Relaxed structures: amorphous SiO2/HfO2 with an oxide layer of 75% Be and 25% La

Each slab has the added oxide between SiO2 below and HfO2 above. Learned potentials melted, quenched and relaxed it. DFT then relaxed only its middle, for up to 12 steps.

A slab (Be6Hf24La2O105Si24), relaxed in r2SCAN:
161
Lattice="10.5 0 0 0 10.5 0 0 0 28" pbc="T T F"
O 4.651 5.591 5.149
O 7.371 4.934 5.177
O 1.428 1.684 5.424
O 9.384 2.866 5.419
O 2.756 3.813 5.385
O 6.246 7.569 5.364
O 9.777 0.232 5.689
Si 6.162 5.963 5.666
O 4.251 1.66 5.851
Si 10.389 1.69 5.993
O 6.855 2.518 6.029
Si 8.045 3.649 6.005
Si 3.29 5.213 5.968
O 2.093 6.323 5.98
O 6.211 10.37 5.99
Si 2.782 2.344 6.073
O 8.3 8.687 6.137
O 0.492 8.458 6.327
Si 6.706 8.83 6.31
Si 5.757 1.38 6.464
Si 9.676 9.382 6.572
Si 1.117 7.121 7.019
O 6.214 5.723 7.272
O 8.59 4.231 7.445
O 3.717 4.89 7.498
O 10.267 6.33 7.504
O 10.495 1.789 7.624
O 2.528 2.356 7.692
O 6.161 8.542 7.807
O 5.701 1.542 8.077
O 9.468 9.701 8.143
O 0.676 4.146 8.309
Si 9.78 4.975 8.271
Si 5.046 5.304 8.303
O 2.06 7.514 8.29
Si 1.121 2.605 8.466
O 5.337 3.991 9.235
O 4.871 6.684 9.201
Si 5.98 7.919 9.29
Si 5.879 2.449 9.41
Si 9.771 9.802 9.726
O 9.347 5.262 9.769
Si 1.684 8.033 9.795
O 0.849 9.404 9.816
O 1.198 2.318 10.042
O 7.364 2.486 9.962
O 7.187 7.175 10.075
O 5.704 9.316 10.116
O 9.342 0.713 10.263
O 5.002 1.506 10.455
Be 8.117 1.412 10.642
O 0.948 6.796 10.558
O 3.011 8.418 10.633
O 9.048 8.733 10.7
Si 10.275 5.754 11
Si 5.513 0.102 11.071
Si 8.111 7.611 11.369
Si 0.97 2.846 11.575
O 0.611 4.497 11.597
O 6.971 0.521 11.829
O 9.16 6.457 11.931
Si 3.469 8.803 12.126
O 4.421 10.108 12.148
O 10.282 2.11 12.329
O 2.391 2.851 12.323
O 7.199 7.997 12.62
La 3.155 4.894 12.653
O 4.058 7.424 12.779
Be 10.129 1.057 13.342
O 2.343 9.116 13.272
Si 7.11 0.96 13.457
O 6.923 2.576 13.465
O 5.326 4.715 13.492
O 1.799 6.473 13.817
O 8.649 0.603 13.92
Be 2.822 7.669 13.999
Be 2.135 10.393 14.215
O 0.649 0.366 14.295
La 5.994 7.062 14.254
O 5.966 0.332 14.363
Si 5.994 3.541 14.383
Be 4.679 1.011 14.888
O 3.363 0.205 15.19
O 4.868 2.607 15.205
O 2.99 4.466 15.166
O 3.693 7.851 15.309
O 6.905 4.32 15.478
Hf 1.406 5.6 15.548
Hf 9.674 10.395 15.676
O 10.472 4.314 15.778
O 6.651 8.323 15.974
O 9.976 8.605 16.137
Hf 3.474 9.183 16.698
O 1.525 7.164 16.826
Hf 3.759 3.765 16.879
O 10.289 1.163 17.034
O 8.008 10.385 17.091
O 5.113 5.436 17.198
Be 0.575 8.441 17.218
Si 6.806 9.267 17.24
O 1.652 9.738 17.304
O 8.686 5.596 17.402
O 5.322 10.074 17.395
Hf 6.975 4.386 17.462
O 1.895 4.728 17.538
O 3.075 2.087 17.69
Hf 10.202 4.006 17.714
O 5.525 2.955 17.945
O 8.364 3.003 17.943
O 3.616 7.861 18.334
O 7.044 8.162 18.488
Hf 1.518 0.972 18.569
Hf 8.865 1.158 18.677
Hf 1.79 6.47 18.719
O 0.035 7.854 18.658
Hf 5.064 1.177 18.777
Hf 5.104 6.642 18.822
Hf 8.802 6.946 18.839
O 0.257 2.553 18.955
O 10.462 5.407 19.245
O 6.895 5.526 19.249
O 3.392 0.173 19.3
O 6.928 0.522 19.29
O 3.536 5.462 19.334
O 10.365 10.489 19.343
O 1.696 1.355 20.915
O 5.19 1.353 20.909
O 8.699 1.357 20.908
O 1.696 6.603 20.912
O 5.193 6.604 20.912
O 8.697 6.607 20.909
O 1.694 4.081 21.105
O 5.191 4.083 21.101
O 8.693 4.085 21.102
O 1.696 9.33 21.103
O 5.192 9.332 21.108
O 8.696 9.336 21.104
Hf 3.442 5.202 21.397
Hf 6.943 5.202 21.395
Hf 10.443 5.201 21.395
Hf 6.944 10.45 21.395
Hf 3.444 10.451 21.401
Hf 10.447 10.453 21.396
Hf 1.693 2.617 22.497
Hf 5.192 2.616 22.491
Hf 8.693 2.615 22.49
Hf 1.694 7.866 22.495
Hf 5.194 7.865 22.496
Hf 8.695 7.868 22.492
O 3.445 1.328 22.87
O 6.945 1.326 22.86
O 10.444 1.327 22.867
O 3.444 3.769 22.923
O 6.941 3.766 22.917
O 10.441 3.768 22.921
O 3.443 6.577 22.867
O 6.945 6.577 22.864
O 10.444 6.578 22.863
O 3.442 9.018 22.927
O 6.944 9.018 22.921
O 10.444 9.02 22.921

A slab (Be6Hf24La2O105Si24), relaxed in r2SCAN:
161
Lattice="10.5 0 0 0 10.5 0 0 0 28" pbc="T T F"
O 0.847 8.879 5.086
O 0.932 1.259 5.302
O 0.265 6.257 5.413
O 2.784 7.264 5.428
Si 1.23 7.497 5.856
Si 0.783 10.255 5.937
O 1.045 3.868 6.007
O 5.348 8.243 6.038
O 8.918 4.305 6.075
O 4.71 5.647 6.166
Si 10.377 4.962 6.32
Si 4.135 7.156 6.285
Si 1.398 2.364 6.431
O 9.794 10.191 6.533
O 8.168 1.87 6.657
O 2.973 2.084 6.732
O 4.761 0.127 6.822
O 6.418 3.913 6.853
Si 7.937 3.423 7.03
O 7.31 9.97 7.038
O 2.071 10.156 6.955
Si 5.804 9.42 7.106
Si 8.584 0.428 7.28
Si 3.33 0.616 7.362
Si 5.347 4.935 7.482
O 1.03 7.616 7.486
O 0.608 2.029 7.812
O 3.703 7.353 7.844
O 10.328 5.417 7.882
O 4.253 4.157 8.391
O 5.888 6.121 8.504
O 8.192 3.64 8.603
O 5.713 8.797 8.61
Si 0.256 6.779 8.651
O 9.165 0.664 8.802
Si 4.938 7.411 8.9
O 3.46 0.611 8.969
Si 10.432 1.591 9.208
O 9.601 7.206 9.605
O 1.591 6.46 9.678
O 5.218 2.237 9.927
Si 4.226 3.543 9.918
O 2.212 9.038 9.901
Si 2.437 0.118 10.146
O 0.973 0.772 10.085
O 10.035 2.887 10.164
Si 8.575 3.712 10.15
O 2.694 3.254 10.266
O 4.181 7.311 10.3
Si 2.575 7.57 10.414
O 6.783 0.166 10.534
O 8.864 5.16 10.741
O 8.131 8.424 10.817
Si 6.338 1.665 10.923
O 7.515 2.81 10.975
O 4.872 4.525 11.068
Si 8.776 6.904 11.138
La 1.223 4.513 11.377
Si 7.47 9.618 11.609
O 2.917 0.346 11.702
O 2.308 7.38 11.97
O 10.09 6.959 12.169
O 7.5 6.604 12.264
O 5.908 1.566 12.498
O 6.192 8.921 12.522
O 8.386 10.389 12.633
Si 4.756 4.804 12.691
O 5.002 6.398 12.941
Si 2.29 0.94 13.146
O 1.502 2.358 13.062
O 3.213 4.41 13.067
Be 6.772 2.804 13.195
Si 6.352 7.301 13.167
O 10.427 4.71 13.359
Be 8.654 0.987 13.626
O 8.178 2.462 13.639
O 5.849 3.981 13.579
Si 10.241 6.333 13.697
Hf 2.246 8.305 13.674
O 1.393 10.165 13.775
Hf 5.2 10.459 13.796
Be 2.357 3.464 13.929
O 3.589 1.178 14.063
O 4 8.902 14.147
O 1.136 6.894 14.378
O 9.895 1.043 14.557
Hf 9.975 3.089 14.689
O 9.073 6.727 14.663
O 6.492 7.548 14.753
O 6.562 0.276 15.067
Be 0.182 10.36 15.08
O 1.59 3.802 15.165
O 8.606 4.285 15.447
Be 8.969 5.804 15.859
La 6.543 4.082 16.322
O 10.444 9.537 16.302
O 10.463 2.706 16.695
O 5.059 5.897 16.658
O 10.282 5.631 16.812
Hf 6.26 7.576 16.751
O 5.077 9.283 16.832
O 5.577 2.06 16.877
Hf 6.551 0.245 17.092
Hf 1.324 4.282 17.076
O 7.804 6.218 17.088
O 7.657 8.929 17.527
O 8.372 0.859 17.603
O 3.144 3.72 17.704
O 2.147 5.993 17.922
O 2.28 8.485 17.94
Be 1.359 7.321 18.04
Hf 9.616 9.464 18.025
O 3.014 0.742 18.169
O 8.17 3.818 18.278
Hf 4.267 2.218 18.401
Hf 9.509 2.271 18.391
Hf 4.09 5.648 18.391
Hf 3.812 9.465 18.426
Hf 9.168 5.549 18.454
O 10.42 7.545 18.743
O 5.165 7.443 18.779
O 0.047 0.54 18.924
O 5.521 0.473 18.913
O 0.203 4.065 18.908
O 5.331 4.091 18.902
O 4.146 2.294 20.529
O 9.393 2.292 20.525
O 4.141 5.786 20.531
O 9.391 5.786 20.532
O 4.145 9.285 20.532
O 9.393 9.283 20.53
O 1.419 2.288 20.725
O 6.67 2.287 20.721
O 1.417 5.787 20.734
O 6.668 5.786 20.728
O 1.419 9.285 20.728
O 6.669 9.286 20.725
Hf 0.307 0.537 21.012
Hf 5.557 0.537 21.014
Hf 0.304 4.037 21.018
Hf 5.553 4.036 21.013
Hf 0.304 7.536 21.021
Hf 5.554 7.534 21.015
Hf 2.891 2.288 22.113
Hf 8.141 2.288 22.109
Hf 2.89 5.785 22.117
Hf 8.139 5.785 22.116
Hf 2.89 9.285 22.116
Hf 8.139 9.285 22.113
O 1.744 0.538 22.539
O 4.184 0.539 22.484
O 6.994 0.539 22.539
O 9.433 0.539 22.479
O 1.741 4.035 22.545
O 4.182 4.036 22.487
O 6.991 4.035 22.538
O 9.433 4.036 22.489
O 1.741 7.539 22.548
O 4.181 7.536 22.486
O 6.991 7.537 22.541
O 9.431 7.537 22.491
